Relaxed structures: amorphous Hf46Zr34Mg12Sr8 oxynitride with 6% N

A learned potential made each cell by melting and quenching, and DFT then relaxed it at 0 K.

A cell of the glass, with its volume free (Hf17Mg4N4O59Sr3Zr12), relaxed in r2SCAN+rVV10:
99
Lattice="11.0158 0 0 0 11.0158 0 0 0 11.0158" pbc="T T T"
Sr 10.499 1.296 0.003
O 3.433 3.654 0.268
O 10.892 3.773 0.327
N 6.518 4.305 0.334
Zr 1.851 4.876 0.299
O 5.573 1.174 0.526
O 3.447 6.203 0.541
O 8.611 7.88 0.482
Zr 7.386 6.165 0.69
Hf 1.831 9.511 0.681
O 6.285 9.679 0.808
Hf 4.687 7.98 0.986
Zr 8.273 9.651 1.323
Hf 6.967 2.6 1.352
O 0.416 7.841 1.528
O 3.86 9.929 1.597
Sr 2.625 1.8 1.754
O 9.987 10.613 1.81
O 1.187 5.046 2.183
O 5.98 6.813 2.203
Hf 5.486 0.075 2.369
Zr 10.314 4.1 2.405
O 7.585 0.363 2.485
O 8.59 2.859 2.509
O 8.737 5.627 2.48
O 1.473 10.18 2.538
O 0.011 2.106 2.577
O 3.464 7.697 2.617
O 5.712 2.181 2.921
Mg 1.753 6.758 2.927
O 8.686 8.59 3.022
Hf 10.818 9.011 3.246
Hf 9.431 1.084 3.282
O 3.818 0.547 3.57
O 5.497 9.529 3.628
Zr 3.19 9.594 3.625
O 2.939 3.003 4.001
Zr 4.69 6.679 4.015
Hf 8.448 6.838 4.062
O 1.488 8.307 4.189
O 10.831 4.476 4.313
O 2.803 5.804 4.319
O 10.404 10.585 4.38
Zr 5.088 2.953 4.679
O 10.22 7.55 4.667
O 5.301 4.932 4.818
O 6.606 7.358 4.8
Zr 1.706 4.265 4.897
Mg 2.717 1.286 5.078
O 9.291 1.562 5.273
N 3.958 8.329 5.325
O 1.97 10.551 5.444
Zr 5.911 9.039 5.662
O 6.808 10.832 5.929
O 1.056 2.015 6.007
O 6.662 2.873 6.017
O 8.638 6.189 6.007
Hf 10.947 0.317 6.147
O 4.189 1.933 6.101
Hf 2.081 8.677 6.213
Hf 7.766 1.328 6.64
O 1.299 6.848 6.606
Hf 10.242 7.064 6.755
O 10.936 9.159 6.81
O 2.216 4.176 6.881
Sr 6.679 5.294 7.012
O 5.999 8.001 7.431
O 9.339 0.23 7.496
Mg 4.935 2.282 7.814
O 10.762 5.4 7.84
Zr 1.538 2.423 8.015
O 2.974 8.943 7.981
O 0.989 0.147 8.1
Hf 1.888 5.7 8.18
O 8.367 3.954 8.426
O 6.647 1.396 8.459
O 3.29 1.594 8.617
O 3.77 6.198 8.701
O 9.709 7.828 8.669
Zr 10.136 9.814 8.697
O 10.728 2.402 8.829
O 5.387 3.929 8.765
Hf 4.702 8.047 8.902
O 5.069 10.177 9.22
Zr 2.894 10.735 9.158
O 1.662 4.039 9.329
Hf 10.056 4.264 9.308
Mg 7.065 3.141 9.507
O 1.012 6.361 10.04
Hf 6.61 0.15 10.096
O 8.511 10.306 10.144
O 0.177 9.271 10.333
Hf 4.762 4.983 10.374
N 5.809 6.985 10.441
O 3.307 8.684 10.514
O 9.199 5.661 10.591
Hf 10.386 7.358 10.686
N 1.933 0.269 10.836
O 7.943 1.834 10.788

A cell of the glass, with its volume free (Hf17Mg5N4O62Sr3Zr13), relaxed in r2SCAN+rVV10:
104
Lattice="10.9364 0 0 0 10.9364 0 0 0 10.9364" pbc="T T T"
O 6.469 4.571 0.023
Hf 1.372 0.097 0.139
Hf 0.692 3.888 0.236
O 9.473 4.279 0.193
O 0.418 6.009 0.246
O 8.683 6.749 0.276
O 0.227 1.826 0.381
O 2.714 3.809 0.527
Sr 6.456 0.315 0.574
Zr 9.142 8.746 0.663
O 8.008 2.234 0.844
Sr 6.268 7.014 1.245
O 4.606 9.315 1.358
O 4.995 2.996 1.538
Hf 9.548 1.161 1.603
Mg 6.852 3.598 1.757
Zr 9.646 5.674 1.843
O 10.919 10.359 1.761
O 2.497 0.616 1.889
Sr 1.828 7.228 2.096
O 0.432 4.492 2.265
O 7.655 5.33 2.307
O 10.319 7.656 2.276
Zr 3.362 3.612 2.485
O 7.94 8.702 2.48
O 3.657 5.541 2.759
O 5.937 0.473 2.964
Hf 4.12 10.331 3.085
O 8.628 0.155 3.17
O 10.621 1.792 3.198
Hf 1.178 0.246 3.402
O 7.312 3.065 3.568
O 2.335 9.506 3.644
Zr 9.59 8.889 3.782
Mg 7.004 10.006 3.805
O 9.568 5.351 3.926
O 2.068 3.23 4.065
O 5.871 6.213 4.207
O 3.906 1.082 4.277
Hf 7.593 5.007 4.337
O 4.609 3.591 4.371
Hf 0.367 4.34 4.408
O 1.673 6.053 4.389
Zr 5.907 1.935 4.472
O 5.149 9.275 4.484
O 10.597 10.405 4.724
Zr 9.382 1.201 4.919
Hf 4.003 5.618 4.887
O 1.505 1.049 5.183
O 8.026 8.949 5.177
O 10.375 7.712 5.26
O 9.941 3.075 5.383
Mg 6.187 7.752 5.45
O 7.446 1.08 5.579
Hf 3.069 2.345 5.703
O 7.913 6.431 5.884
O 7.207 3.87 6.021
O 3.279 7.359 5.976
Hf 1.151 6.923 6.165
Mg 3.873 9.342 6.2
O 3.216 4.366 6.319
N 0.494 4.952 6.466
O 5.062 1.894 6.656
Hf 8.964 7.903 6.75
O 5.286 5.981 6.751
O 1.151 9.062 6.879
Zr 1.088 0.153 6.955
O 3.17 0.172 7.044
O 10.072 0.969 7.002
Mg 6.954 2.29 7.224
O 1.53 2.48 7.212
O 5.49 8.535 7.193
Zr 10.427 3.502 7.429
Zr 7.074 5.258 7.499
O 10.547 7.243 7.872
O 8.411 9.592 7.961
Hf 2.271 4.366 8.13
O 2.018 6.56 8.105
Hf 4.065 6.978 8.054
O 7.798 7.093 8.362
N 8.878 4.563 8.482
Zr 4.333 1.091 8.558
O 6.315 3.761 8.571
O 3.125 8.78 8.575
O 8.249 1.772 8.772
Zr 9.421 0.127 8.872
O 3.389 2.797 8.942
Hf 1.074 8.542 8.899
Hf 6.676 8.742 8.868
N 0.559 10.66 9.064
N 0.517 4.21 9.189
O 3.893 5.275 9.201
O 5.438 10.347 9.301
Zr 9.95 6.054 9.641
O 5.127 7.651 9.795
O 5.612 1.924 9.984
Hf 7.878 3.42 9.975
O 10.369 8.291 10.09
O 3.176 0.291 10.176
Zr 4.678 3.688 10.368
Hf 3.93 9.313 10.364
O 7.294 8.948 10.765
O 1.962 8.983 10.927
O 9.058 10.818 10.917

A cell of the glass, with its volume free (Hf17Mg4N4O61Sr3Zr13), relaxed in r2SCAN+rVV10:
102
Lattice="11.0047 0 0 0 11.0047 0 0 0 11.0047" pbc="T T T"
Hf 10.742 1.139 0.088
O 3.525 10.479 0.059
O 9.709 7.863 0.325
O 7.492 3.26 0.43
N 10.917 3.132 0.571
Hf 0.45 8.979 0.555
Hf 8.308 9.8 0.659
O 4.729 1.696 0.835
O 2.434 5.211 0.764
Hf 6.75 1.431 0.872
Hf 3.865 3.549 0.947
O 9.285 5.446 0.893
Sr 6.416 6.164 1.047
O 4.543 7.867 1.008
N 8.921 1.04 1.318
Hf 2.735 7.127 1.444
O 0.878 10.816 1.491
Zr 9.148 3.424 1.573
Zr 3.083 0.414 1.81
O 6.513 10.357 1.767
O 2.51 2.357 1.983
N 0.796 7.733 2.157
O 9.62 9.552 2.248
O 5.047 4.429 2.277
Zr 9.641 7.033 2.402
O 7.756 7.301 2.761
O 2.86 9.591 2.801
O 6.572 1.882 2.942
O 7.931 4.43 3.025
Hf 9.566 0.44 3.24
Mg 0.855 9.497 3.28
O 9.862 2.523 3.435
O 10.672 5.298 3.484
O 2.981 6.828 3.491
O 4.231 0.681 3.624
Zr 6.107 10.896 3.719
Hf 6.11 3.665 3.812
Sr 1.276 2.896 3.956
O 5.55 8.963 4.188
O 0.208 0.018 4.297
O 10.222 7.664 4.321
O 8.051 0.06 4.357
Zr 1.082 6.699 4.405
Mg 6.813 7.428 4.534
Zr 9.254 4.212 4.594
Zr 3.591 8.713 4.58
O 5.85 5.553 4.825
O 4.413 3.213 4.957
O 1.471 8.681 5.004
O 1.99 4.882 5.274
O 7.515 3.444 5.437
O 7.975 8.569 5.593
Zr 3.976 1.262 5.71
O 1.99 1.455 5.697
Zr 4.028 5.268 5.804
O 8.756 5.81 5.771
O 3.271 10.279 5.81
O 5.859 0.37 5.957
O 10.583 3.561 6.085
O 3.658 7.2 6.06
Mg 7.631 10.382 6.125
Hf 1.159 10.599 6.146
Hf 9.568 7.722 6.252
O 0.42 6.593 6.507
Zr 7.196 4.954 6.821
O 10.435 9.451 6.871
Zr 0.948 4.789 7.147
O 6.559 6.83 7.052
O 10.869 0.813 7.257
O 5.267 4.469 7.274
O 8.273 0.933 7.378
Hf 9.769 2.474 7.72
O 3.718 1.708 7.838
O 2.861 4.905 7.824
O 7.584 9.694 8.069
O 1.941 10.005 8.059
O 8.406 3.981 8.186
O 9.128 7.53 8.384
Sr 2.805 7.693 8.356
Zr 9.585 10.564 8.365
Hf 6.442 0.545 8.499
O 0.412 3.386 8.573
Hf 4.267 3.504 8.749
Hf 6.969 7.772 8.684
O 6.056 2.444 8.943
O 4.826 10.439 8.898
Hf 2.947 0.271 9.126
O 5.065 7.957 9.303
O 9.634 1.451 9.45
O 0.323 5.769 9.382
Mg 7.033 3.978 9.726
O 7.461 5.947 9.682
Zr 9.479 6.338 10.001
O 1.397 0.886 10.109
O 2.814 3.114 10.131
N 7.004 0.029 10.377
Hf 1.124 4.155 10.396
O 5.067 4.384 10.401
O 10.027 10.118 10.379
O 1.959 8.075 10.725
Hf 5.251 9.356 10.748
O 7.144 8.393 10.81

A cell of the glass, with its volume free (Hf17Mg5N4O60Sr3Zr12), relaxed in r2SCAN+rVV10:
101
Lattice="10.7843 0 0 0 10.7843 0 0 0 10.7843" pbc="T T T"
O 7.856 0.717 0.127
O 9.024 3.366 0.074
Hf 0.471 10.011 0.18
O 1.937 3.274 0.25
Hf 1.093 6.689 0.345
Hf 6.462 6.854 0.379
O 2.94 6.155 0.508
O 10.744 1.321 0.636
Mg 4.019 4.54 0.668
O 8.321 6.006 0.861
O 4.117 2.003 1.057
O 7.484 8.631 1.147
Mg 2.002 1.586 1.244
Hf 0.103 3.772 1.176
Mg 9.201 7.775 1.469
O 5.456 10.17 1.54
Sr 7.395 3.97 1.934
Sr 3.599 8.33 1.871
O 0.371 5.746 1.953
O 10.457 9.785 1.963
O 5.632 7.067 2.243
O 2.607 0.092 2.434
Sr 8.89 0.919 2.367
Hf 4.697 0.894 2.648
O 1.417 2.897 2.656
O 4.438 4.652 2.683
O 9.655 3.41 2.781
O 1.52 8.081 2.828
O 6.527 1.833 3
Zr 6.621 9.038 2.993
O 9.305 7.288 3.289
Hf 1.032 10.09 3.525
Zr 2.851 3.837 3.789
Hf 0.409 6.778 3.897
O 4.995 9.983 3.951
Zr 5.444 5.929 4.134
O 8.115 9.939 4.109
O 10.597 0.871 4.169
O 4.318 2.184 4.292
O 1.16 4.912 4.283
O 6.774 7.599 4.378
Zr 10.724 3.037 4.536
O 10.656 8.878 4.709
N 6.984 4.655 4.796
O 8.672 2.318 5.029
Zr 6.55 2.581 4.954
O 4.252 7.425 5.011
Zr 8.62 8.06 5.119
O 3.872 4.889 5.24
O 2.302 9.861 5.169
O 1.933 2.639 5.3
O 9.838 6.462 5.556
Hf 4.228 9.392 5.712
O 1.605 7.216 5.833
Hf 9.03 0.502 5.85
O 6.935 0.778 5.906
O 10.15 4.075 6.224
Hf 3.613 2.154 6.333
Zr 8.441 5.091 6.457
Hf 0.813 9.081 6.515
Hf 3.408 6.294 6.619
O 0.175 0.431 6.651
O 4.394 0.4 6.703
O 5.369 3.077 6.696
O 6.011 9.248 6.737
O 7.743 7.15 6.842
O 9.275 9.303 6.75
Mg 0.391 6.047 7.008
N 5.217 5.838 7.595
O 3.863 8.144 7.58
O 2.056 5.291 7.737
Zr 6.441 0.297 7.814
O 8.417 1.112 7.88
O 2.116 9.939 7.905
Zr 6.081 7.657 8.011
O 9.568 6.063 8.133
O 0.357 7.944 8.072
N 2.694 2.162 8.169
Hf 1.102 0.902 8.322
O 7.744 4.212 8.286
Hf 5.703 4.131 8.57
Zr 9.185 8.217 8.567
O 0.097 2.578 8.874
O 7.375 9.484 8.871
O 5.822 2.026 9.012
Hf 1.713 3.888 9.133
Zr 3.387 9.205 9.288
O 10.289 10.557 9.312
O 7.604 6.98 9.428
O 4.836 10.59 9.445
O 3.912 3.829 9.585
Hf 9.167 1.552 9.767
Hf 3.994 1.712 9.812
Zr 8.896 5.184 9.798
O 5.141 8.019 10.056
O 2.238 0.377 10.233
N 0.236 5.104 10.182
O 10.218 8.116 10.598
O 5.997 4.926 10.677
O 2.042 8.63 10.718
Mg 6.599 10 10.694

A cell of the glass, with its volume free (Hf17Mg4N4O61Sr3Zr13), relaxed in r2SCAN+rVV10:
102
Lattice="10.7983 0 0 0 10.7983 0 0 0 10.7983" pbc="T T T"
O 10.333 8.377 0.095
O 8.129 10.536 0.131
O 4.126 0.674 0.193
Zr 4.491 5.53 0.318
O 7.111 7.334 0.357
Zr 8.88 4.807 0.605
Hf 3.924 8.7 0.63
Zr 0.619 9.976 0.664
O 2.021 2.746 0.894
O 4.715 3.413 0.909
Mg 8.529 8.562 0.887
O 6.894 4.949 1.004
O 10.313 0.849 1.251
O 0.095 4.694 1.44
O 2.728 5.473 1.612
Hf 0.561 6.835 1.591
O 9.224 6.523 1.704
N 4.836 7.034 1.716
O 6.1 1.182 1.784
O 8.563 3.119 1.759
O 2.15 10.631 1.923
Hf 6.539 3.161 2.026
O 2.305 8.039 2.048
Zr 10.649 2.629 2.082
Hf 3.987 0.601 2.323
O 4.87 9.675 2.282
Mg 2.899 3.744 2.44
Zr 6.752 6.671 2.393
O 10.734 8.759 2.536
O 7.946 8.423 2.82
O 5.748 4.746 3.111
Zr 3.563 6.691 3.348
O 3.88 2.337 3.422
O 1.327 3.12 3.455
O 0.394 6.237 3.544
Hf 1.634 9.466 3.631
Sr 6.93 10.398 3.677
O 9.698 3.248 3.967
Hf 9.455 7.525 4.03
O 6.797 2.634 4.095
O 0.704 0.522 4.216
O 3.34 4.877 4.245
O 7.977 6.084 4.189
O 5.391 7.255 4.34
O 3.229 10.716 4.313
Zr 5.023 3.755 4.729
O 2.514 7.957 4.664
Hf 0.258 4.501 4.807
Zr 2.248 1.841 4.905
O 0.048 8.863 5.068
O 8.774 0.75 5.249
Hf 8.351 2.656 5.4
O 8.101 8.314 5.553
O 10.398 6.251 5.832
Hf 6.737 6.624 5.775
Hf 10.442 10.636 5.891
O 4.111 2.346 6.02
N 1.518 3.458 6.031
O 6.055 10.575 5.982
O 5.456 5.058 6.133
Sr 4.032 8.986 6.212
Mg 1.097 7.574 6.266
O 9.728 3.847 6.446
O 1.128 0.891 6.772
O 6.929 2.766 6.887
Hf 5.397 1.256 7.218
O 7.764 5.55 7.22
Zr 7.487 9.506 7.191
O 2.6 6.766 7.306
O 5.988 7.927 7.274
Sr 3.417 4.612 7.406
O 9.439 9.92 7.421
O 1.701 9.149 7.47
Zr 0.444 2.73 7.641
Hf 9.743 5.673 7.705
O 3.888 0.154 7.92
O 9.502 1.856 8.17
O 10.766 7.304 8.236
O 6.739 0.259 8.474
O 0.519 4.564 8.543
Hf 6.986 3.905 8.635
Zr 2.025 10.716 8.616
O 5.115 2.656 8.831
O 7.954 8.361 8.841
O 1.96 2.134 9.021
Hf 2.037 7.53 9.04
Mg 9.862 8.858 9.005
O 5.838 5.388 9.315
O 8.685 4.891 9.411
Hf 6.185 7.497 9.392
O 0.019 10.753 9.618
O 3.135 4.447 9.819
N 3.972 7.198 9.937
Hf 9.291 1.353 10.099
O 7.443 2.401 10.102
Hf 3.627 2.469 10.241
N 2.241 9.353 10.193
O 5.546 9.31 10.255
Zr 6.295 0.378 10.493
Zr 1.216 4.294 10.494
O 1.132 6.34 10.479
O 10.271 3.041 10.645

A cell of the glass, with its volume free (Hf17Mg4N4O61Sr3Zr13), relaxed in r2SCAN+rVV10:
102
Lattice="10.8132 0 0 0 10.8132 0 0 0 10.8132" pbc="T T T"
O 2.673 3.34 0.005
Zr 9.345 1.271 0.258
O 3.836 5.971 0.414
O 5.192 9.914 0.352
O 9.01 10.089 0.593
O 10.583 3.96 0.742
O 9.692 6.764 0.685
O 7.33 8.109 0.682
Hf 6.548 3.069 0.762
Zr 6.056 6.453 0.882
O 1.753 10.166 0.885
O 7.248 1.127 1.101
Zr 2.808 1.398 1.248
Sr 1.237 5.974 1.165
Zr 3.44 8.941 1.301
O 4.627 2.291 1.387
Mg 3.809 4.162 1.416
Zr 6.926 9.94 1.445
O 5.637 4.624 1.872
N 8.147 3.698 1.971
O 9.8 1.492 2.257
O 5.053 7.691 2.337
O 2.461 7.628 2.414
N 1.662 2.293 2.646
O 3.426 10.602 2.58
Zr 9.989 3.551 2.746
O 7.377 6.452 2.697
Mg 9.256 7.172 2.706
O 10.62 5.573 3.023
O 3.007 4.805 3.088
O 5.986 10.011 3.241
Sr 0.66 10.554 3.175
O 8.229 8.941 3.355
Hf 6.994 4.544 3.517
Hf 3.761 6.605 3.684
O 10.775 8.189 3.758
Sr 7.89 1.095 3.864
O 6.119 2.776 4.14
Zr 6.548 7.887 4.099
Hf 2.413 3.205 4.274
Hf 4.263 10.326 4.382
O 8.702 3.963 4.519
N 5.589 5.926 4.614
Hf 0.319 6.398 4.832
O 4.358 8.372 4.819
O 9.839 0.067 4.937
O 3.439 1.409 4.948
O 8.974 6.794 4.949
O 0.965 4.318 5.079
O 2.39 6.652 5.176
Hf 9.423 8.835 5.274
O 2.402 9.993 5.444
O 5.687 0.125 5.687
O 3.902 3.768 5.702
Zr 5.301 2.135 5.834
O 0.828 1.935 5.94
O 7.246 8.534 5.988
Mg 8.581 5.177 6.095
N 0.413 8.062 6.401
O 7.729 1.33 6.506
Hf 2.529 8.21 6.503
Zr 5.102 5.175 6.557
O 10.408 5.589 6.683
Hf 2.301 0.764 6.778
Hf 9.852 0.903 6.877
O 9.135 9.822 7.043
O 6.188 3.407 7.116
Zr 0.464 3.756 7.058
O 7.032 5.768 7.105
O 4.507 6.988 7.314
Hf 7.147 10.301 7.269
O 9.475 3.013 7.385
O 4.023 1.49 7.578
O 5.42 9.216 7.761
O 0.658 0.31 7.942
Zr 6.636 7.49 8.017
O 2.787 9.86 7.994
Hf 0.027 6.992 8.133
O 2.025 6.98 8.208
O 1.832 2.881 8.262
Hf 7.439 2.345 8.45
O 3.97 4.739 8.468
O 6.237 0.663 8.71
O 8.823 0.866 8.837
O 7.665 9.004 8.913
O 8.901 6.712 8.974
Hf 3.761 2.854 9.127
O 0.109 4.938 9.151
Zr 4.613 10.315 9.196
Zr 3.721 6.592 9.293
O 0.089 8.645 9.529
O 5.744 2.929 9.703
O 5.624 7.155 9.729
Hf 1.418 10.231 9.66
O 3.156 0.828 9.941
O 8.41 3.017 10.146
Mg 0.876 3.191 10.066
O 3.127 8.626 10.119
Hf 8.984 8.377 10.309
O 0.463 1.225 10.462
Hf 9.177 5.041 10.461
O 7.176 5.155 10.653
